Relaxed structures: I4/mmm HfH2(112) on Fm-3m TaN(100)

6 cells of HfH2(112) on 10 of TaN(100), with [11-1] along [01-2]; the film is strained by +0.6% and +0.5% in the plane and −0.5% along its normal. The learned potential PET-MAD placed the film on the substrate, for up to three pairs of terminations. DFT then relaxed up to 6 Å on each side of the interface, with the rest of the substrate held and the rest of the film rigid, and the same atoms of each slab alone.

The interface (84 H, 42 Hf, 60 N and 60 Ta atoms), relaxed in r2SCAN+rVV10:
246
Lattice="3.1032 9.3095 0 -9.3095 3.1032 0 0 0 38.4" pbc="T T F"
N -6.484 3.003 7.52
N -3.381 3.003 7.52
N -0.277 3.003 7.52
N -6.484 6.106 7.52
N -3.381 6.106 7.52
N -0.277 6.106 7.52
N -6.484 9.209 7.52
N -3.381 9.209 7.52
N -0.277 9.209 7.52
N 2.826 9.209 7.52
Ta -1.831 1.448 7.881
Ta -8.037 4.551 7.881
Ta -4.934 4.551 7.881
Ta -1.831 4.551 7.881
Ta 1.272 4.551 7.881
Ta -4.934 7.654 7.881
Ta -1.831 7.654 7.881
Ta 1.272 7.654 7.881
Ta -4.934 10.757 7.881
Ta -1.831 10.757 7.881
Ta -6.444 3.025 9.806
Ta -3.341 3.025 9.806
Ta -0.238 3.025 9.806
Ta -6.444 6.128 9.806
Ta -3.341 6.128 9.806
Ta -0.238 6.128 9.806
Ta -6.444 9.231 9.806
Ta -3.341 9.231 9.806
Ta -0.238 9.231 9.806
Ta 2.865 9.231 9.806
N -1.789 1.476 10.057
N -7.995 4.58 10.057
N -4.892 4.58 10.057
N -1.789 4.58 10.057
N 1.314 4.58 10.057
N -4.892 7.683 10.057
N -1.789 7.683 10.057
N 1.314 7.683 10.057
N -4.892 10.786 10.057
N -1.789 10.786 10.057
N -6.507 3.011 12.061
N -3.404 3.011 12.061
N -0.301 3.011 12.061
N -6.507 6.114 12.061
N -3.404 6.114 12.061
N -0.301 6.114 12.061
N -6.507 9.217 12.061
N -3.404 9.217 12.061
N -0.301 9.217 12.061
N 2.802 9.217 12.061
Ta -1.844 1.462 12.272
Ta -8.05 4.565 12.272
Ta -4.947 4.565 12.272
Ta -1.844 4.565 12.272
Ta 1.259 4.565 12.272
Ta -4.947 7.668 12.272
Ta -1.844 7.668 12.272
Ta 1.259 7.668 12.272
Ta -4.947 10.771 12.272
Ta -1.844 10.771 12.272
Ta -6.573 3.009 14.282
Ta -0.306 2.959 14.278
Ta -3.281 3.184 14.268
Ta -3.385 6.032 14.279
Ta -6.342 6.243 14.266
Ta -0.057 6.181 14.262
Ta -6.538 9.207 14.286
Ta -0.398 9.219 14.289
Ta -3.171 9.276 14.272
Ta 3.012 9.294 14.263
N -1.861 1.401 14.399
N -4.787 7.792 14.439
N -4.85 1.648 14.509
N -4.991 4.537 14.524
N 1.274 4.482 14.524
N -7.908 4.711 14.52
N -1.655 4.678 14.491
N -1.794 7.544 14.504
N 1.37 7.84 14.463
N -4.895 10.663 14.505
N -3.252 3.097 16.449
N -0.384 2.984 16.513
N -3.36 6.141 16.501
N -6.41 6.162 16.501
N -0.072 6.176 16.5
N -6.549 9.204 16.479
N -3.221 9.17 16.542
N 3.001 9.223 16.46
N -0.378 9.256 16.523
Ta -1.828 1.341 16.566
N -6.579 3.091 16.552
Ta -4.898 7.748 16.609
Ta -4.934 4.518 16.737
Ta 1.238 4.476 16.735
Ta -8.033 4.698 16.731
Ta -1.715 4.689 16.687
Ta -1.716 7.573 16.74
Ta 1.329 7.841 16.673
Ta -4.851 10.688 16.719
Ta -1.86 10.905 16.707
Ta -0.302 0.199 18.604
Ta -3.434 2.817 18.589
Ta -3.504 6.03 18.646
Ta -6.241 9.333 18.615
N -1.848 1.527 18.707
Ta -6.352 6.112 18.698
Ta -0.229 8.942 18.724
Ta -3.441 9.325 18.716
Ta -6.373 2.982 18.775
Ta -0.226 3.313 18.764
Ta -0.247 6.108 18.754
N -4.861 7.685 18.818
N -1.957 4.526 18.892
N -8.005 4.673 18.935
N 1.489 4.715 18.893
N -1.955 7.596 18.908
N 1.463 7.684 18.86
N -1.742 10.619 18.972
N -4.952 10.968 19.011
N -4.851 4.465 19.076
H -0.536 0.735 20.823
H -6.521 6.285 20.804
H 0.288 3.792 20.859
H -0.627 8.455 20.866
H -3.128 9.085 20.859
H -5.56 9.24 20.943
H -2.854 2.131 21.004
H -5.24 2.904 21.029
H -7.492 3.148 21.023
H -4.063 6.068 20.974
Hf -2.292 7.229 21.036
Hf -7.373 8.162 21.014
Hf -6.079 11.142 21.011
Hf -3.481 4.168 21.057
Hf -8.207 4.975 21.061
Hf -1.409 10.4 21.116
H -1.857 5.234 21.178
H 1.548 7.039 21.157
Hf -1.708 1.456 22.583
H -0.041 2.557 22.631
Hf -6.373 3.023 22.637
H -2.358 3.423 22.64
Hf -0.692 4.545 22.575
Hf -5.323 6.16 22.618
Hf 0.376 7.68 22.575
H -6.042 8.009 22.631
H 2.048 8.777 22.595
Hf -4.32 9.187 22.599
H -0.279 9.635 22.647
H -4.708 4.23 22.676
H -6.992 4.93 22.682
H 0.965 5.665 22.684
H -1.298 6.538 22.69
H -3.616 7.301 22.651
H -2.658 10.393 22.7
H -4.939 11.088 22.678
H -0.602 0.951 24.265
H -2.871 1.767 24.258
H -5.237 2.548 24.309
H -7.579 3.276 24.307
Hf -3.535 3.738 24.315
H 0.435 4.055 24.276
H -1.852 4.875 24.268
Hf -8.221 5.232 24.325
H -4.209 5.662 24.27
H -6.533 6.378 24.288
Hf -2.507 6.85 24.325
H 1.466 7.162 24.263
H -0.82 7.978 24.275
Hf -7.18 8.327 24.319
H -3.17 8.764 24.288
H -5.496 9.482 24.27
Hf -1.468 9.94 24.329
Hf -6.152 11.43 24.317
Hf -1.792 1.223 25.914
H -0.116 2.389 25.913
Hf -6.447 2.774 25.914
H -2.435 3.161 25.915
H -4.771 3.94 25.913
Hf -0.758 4.326 25.914
H -7.09 4.712 25.915
H 0.918 5.492 25.913
Hf -5.413 5.877 25.914
H -1.401 6.264 25.915
H -3.736 7.043 25.913
Hf 0.276 7.429 25.914
H -6.055 7.815 25.915
H 1.953 8.595 25.913
Hf -4.378 8.981 25.914
H -0.366 9.367 25.915
H -2.702 10.146 25.913
H -5.021 10.919 25.915
H -0.697 0.71 27.529
H -2.974 1.47 27.529
H -5.352 2.261 27.529
H -7.629 3.022 27.529
Hf -3.65 3.406 27.492
H 0.337 3.813 27.529
H -1.94 4.573 27.529
Hf -8.305 4.957 27.492
H -4.318 5.364 27.529
H -6.595 6.125 27.529
Hf -2.616 6.509 27.492
H 1.372 6.916 27.529
H -0.906 7.676 27.529
Hf -7.271 8.06 27.492
H -3.283 8.467 27.529
H -5.56 9.228 27.529
Hf -1.582 9.612 27.492
Hf -6.236 11.164 27.492
H -0.276 2.158 29.058
H -2.436 2.88 29.055
H -4.931 3.709 29.058
H -7.091 4.431 29.055
H 0.758 5.261 29.058
H -1.402 5.983 29.055
H -3.897 6.812 29.058
H -6.056 7.534 29.055
H 1.792 8.364 29.058
H -0.367 9.086 29.055
H -2.862 9.915 29.058
H -5.022 10.637 29.055
Hf -1.872 0.973 29.22
Hf -6.527 2.525 29.22
Hf -0.838 4.076 29.22
Hf -5.492 5.628 29.22
Hf 0.197 7.18 29.22
Hf -4.458 8.731 29.22
Hf -3.729 3.148 30.444
Hf -8.384 4.699 30.444
Hf -2.695 6.251 30.444
Hf -7.35 7.802 30.444
Hf -1.661 9.354 30.444
Hf -6.315 10.905 30.444
H -0.711 0.453 30.851
H -3.104 1.246 30.861
H -5.366 2.004 30.851
H -7.759 2.797 30.861
H 0.323 3.556 30.851
H -2.07 4.349 30.861
H -4.332 5.107 30.851
H -6.725 5.9 30.861
H 1.357 6.659 30.851
H -1.036 7.452 30.861
H -3.297 8.21 30.851
H -5.69 9.004 30.861

The slab of Fm-3m TaN(100) alone (60 N and 60 Ta atoms), relaxed in r2SCAN+rVV10:
120
Lattice="3.1032 9.3095 0 -9.3095 3.1032 0 0 0 25.6" pbc="T T F"
N -6.484 3.003 7.046
N -3.381 3.003 7.046
N -0.277 3.003 7.046
N -6.484 6.106 7.046
N -3.381 6.106 7.046
N -0.277 6.106 7.046
N -6.484 9.209 7.046
N -3.381 9.209 7.046
N -0.277 9.209 7.046
N 2.826 9.209 7.046
Ta -1.831 1.448 7.407
Ta -8.037 4.551 7.407
Ta -4.934 4.551 7.407
Ta -1.831 4.551 7.407
Ta 1.272 4.551 7.407
Ta -4.934 7.654 7.407
Ta -1.831 7.654 7.407
Ta 1.272 7.654 7.407
Ta -4.934 10.757 7.407
Ta -1.831 10.757 7.407
Ta -6.444 3.025 9.332
Ta -3.341 3.025 9.332
Ta -0.238 3.025 9.332
Ta -6.444 6.128 9.332
Ta -3.341 6.128 9.332
Ta -0.238 6.128 9.332
Ta -6.444 9.231 9.332
Ta -3.341 9.231 9.332
Ta -0.238 9.231 9.332
Ta 2.865 9.231 9.332
N -1.789 1.476 9.584
N -7.995 4.58 9.584
N -4.892 4.58 9.584
N -1.789 4.58 9.584
N 1.314 4.58 9.584
N -4.892 7.683 9.584
N -1.789 7.683 9.584
N 1.314 7.683 9.584
N -4.892 10.786 9.584
N -1.789 10.786 9.584
N -6.507 3.011 11.587
N -3.404 3.011 11.587
N -0.301 3.011 11.587
N -6.507 6.114 11.587
N -3.404 6.114 11.587
N -0.301 6.114 11.587
N -6.507 9.217 11.587
N -3.404 9.217 11.587
N -0.301 9.217 11.587
N 2.802 9.217 11.587
Ta -1.844 1.462 11.798
Ta -8.05 4.565 11.798
Ta -4.947 4.565 11.798
Ta -1.844 4.565 11.798
Ta 1.259 4.565 11.798
Ta -4.947 7.668 11.798
Ta -1.844 7.668 11.798
Ta 1.259 7.668 11.798
Ta -4.947 10.771 11.798
Ta -1.844 10.771 11.798
Ta -6.261 3.026 13.793
Ta -3.459 3.031 13.807
Ta -0.054 3.026 13.794
Ta -6.565 6.133 13.807
Ta -3.158 6.128 13.794
Ta -0.356 6.134 13.806
Ta -6.26 9.233 13.794
Ta -3.46 9.237 13.807
Ta -0.055 9.232 13.794
Ta 2.745 9.236 13.807
N -1.758 1.621 14.008
N -7.956 4.433 14.006
N -1.748 4.435 14.007
N -4.862 4.725 14.008
N 1.345 4.725 14.008
N -4.853 7.537 14.006
N 1.355 7.537 14.007
N -1.759 7.827 14.008
N -1.748 10.641 14.006
N -4.861 10.931 14.008
N -6.3 3.042 16.03
N -3.462 3.004 16.03
N -0.095 3.042 16.03
N -6.565 6.107 16.031
N -3.197 6.145 16.03
N -0.359 6.107 16.031
N -6.301 9.248 16.03
N -3.462 9.21 16.03
N -0.094 9.248 16.03
N 2.744 9.21 16.031
Ta -1.762 1.604 16.204
Ta -7.998 4.443 16.203
Ta -1.792 4.443 16.203
Ta -4.865 4.708 16.204
Ta 1.341 4.707 16.204
Ta -4.895 7.546 16.203
Ta 1.311 7.547 16.203
Ta -1.762 7.811 16.204
Ta -1.792 10.65 16.203
Ta -4.865 10.914 16.204
Ta -6.41 3.027 18.136
Ta -3.272 3.032 18.133
Ta -0.203 3.027 18.136
Ta -6.376 6.136 18.133
Ta -3.306 6.13 18.136
Ta -0.169 6.135 18.134
Ta -6.409 9.234 18.136
Ta -3.273 9.239 18.133
Ta -0.203 9.233 18.136
Ta 2.933 9.239 18.134
N -1.74 1.461 18.531
N -7.943 4.599 18.53
N -4.843 4.564 18.531
N -1.737 4.599 18.529
N 1.364 4.564 18.531
N -4.84 7.702 18.529
N -1.74 7.667 18.531
N 1.366 7.702 18.53
N -4.843 10.771 18.531
N -1.737 10.805 18.529

The strained slab of I4/mmm HfH2(112) alone (84 H and 42 Hf atoms), relaxed in r2SCAN+rVV10:
126
Lattice="3.1032 9.3095 0 -9.3095 3.1032 0 0 0 23.04" pbc="T T F"
H -0.504 1.165 6.58
H -2.94 1.976 6.58
H -5.158 2.717 6.58
H -7.595 3.528 6.581
H 0.531 4.268 6.581
H -1.906 5.079 6.58
H -4.124 5.819 6.58
H -6.561 6.631 6.581
H 1.565 7.371 6.58
H -0.872 8.183 6.581
H -3.09 8.923 6.581
H -5.526 9.734 6.581
Hf -3.527 3.914 6.932
Hf -8.182 5.465 6.932
Hf -2.493 7.016 6.932
Hf -7.147 8.568 6.932
Hf -1.458 10.12 6.932
Hf -6.113 11.671 6.932
Hf -1.745 1.503 8.182
Hf -6.399 3.055 8.182
Hf -0.71 4.606 8.182
Hf -5.365 6.158 8.182
Hf 0.324 7.709 8.182
Hf -4.33 9.261 8.182
H -0.117 2.681 8.349
H -2.34 3.423 8.349
H -4.771 4.233 8.349
H -6.995 4.974 8.349
H 0.918 5.784 8.349
H -1.305 6.526 8.349
H -3.737 7.336 8.349
H -5.96 8.077 8.349
H 1.952 8.888 8.349
H -0.271 9.629 8.349
H -2.703 10.439 8.349
H -4.926 11.181 8.349
H -0.65 1.013 9.895
H -2.915 1.768 9.895
H -5.305 2.564 9.896
H -7.569 3.319 9.895
Hf -3.595 3.71 9.929
H 0.384 4.116 9.896
H -1.88 4.871 9.895
Hf -8.25 5.262 9.929
H -4.27 5.667 9.896
H -6.535 6.422 9.895
Hf -2.561 6.814 9.929
H 1.419 7.219 9.896
H -0.846 7.974 9.895
Hf -7.215 8.365 9.929
H -3.236 8.771 9.896
H -5.501 9.526 9.896
Hf -1.526 9.917 9.929
Hf -6.181 11.468 9.929
Hf -1.819 1.283 11.523
H -0.142 2.448 11.523
Hf -6.473 2.834 11.523
H -2.461 3.22 11.524
H -4.797 4 11.523
Hf -0.784 4.386 11.523
H -7.116 4.772 11.524
H 0.892 5.552 11.523
Hf -5.439 5.937 11.523
H -1.427 6.324 11.524
H -3.762 7.103 11.523
Hf 0.25 7.489 11.523
H -6.081 7.875 11.524
H 1.927 8.655 11.523
Hf -4.404 9.041 11.523
H -0.392 9.427 11.524
H -2.728 10.206 11.523
H -5.047 10.978 11.524
H -0.723 0.769 13.138
H -3 1.53 13.138
H -5.378 2.321 13.138
H -7.655 3.081 13.138
Hf -3.676 3.466 13.101
H 0.311 3.873 13.138
H -1.966 4.633 13.138
Hf -8.331 5.017 13.101
H -4.344 5.424 13.138
H -6.621 6.185 13.138
Hf -2.642 6.569 13.101
H 1.346 6.976 13.138
H -0.932 7.736 13.138
Hf -7.297 8.12 13.101
H -3.309 8.527 13.138
H -5.586 9.288 13.138
Hf -1.608 9.672 13.101
Hf -6.262 11.223 13.101
H -0.302 2.218 14.667
H -2.462 2.939 14.665
H -4.957 3.769 14.667
H -7.117 4.491 14.665
H 0.732 5.321 14.667
H -1.428 6.043 14.665
H -3.923 6.872 14.667
H -6.082 7.594 14.665
H 1.766 8.424 14.667
H -0.393 9.146 14.665
H -2.888 9.975 14.667
H -5.048 10.697 14.665
Hf -1.898 1.033 14.829
Hf -6.553 2.585 14.829
Hf -0.864 4.136 14.829
Hf -5.518 5.688 14.829
Hf 0.171 7.24 14.829
Hf -4.484 8.791 14.829
Hf -3.755 3.207 16.053
Hf -8.41 4.759 16.053
Hf -2.721 6.311 16.053
Hf -7.376 7.862 16.053
Hf -1.687 9.414 16.053
Hf -6.341 10.965 16.053
H -0.737 0.512 16.46
H -3.131 1.306 16.47
H -5.392 2.064 16.46
H -7.785 2.857 16.47
H 0.297 3.616 16.46
H -2.096 4.409 16.47
H -4.358 5.167 16.46
H -6.751 5.96 16.47
H 1.331 6.719 16.46
H -1.062 7.512 16.47
H -3.323 8.27 16.46
H -5.716 9.063 16.47
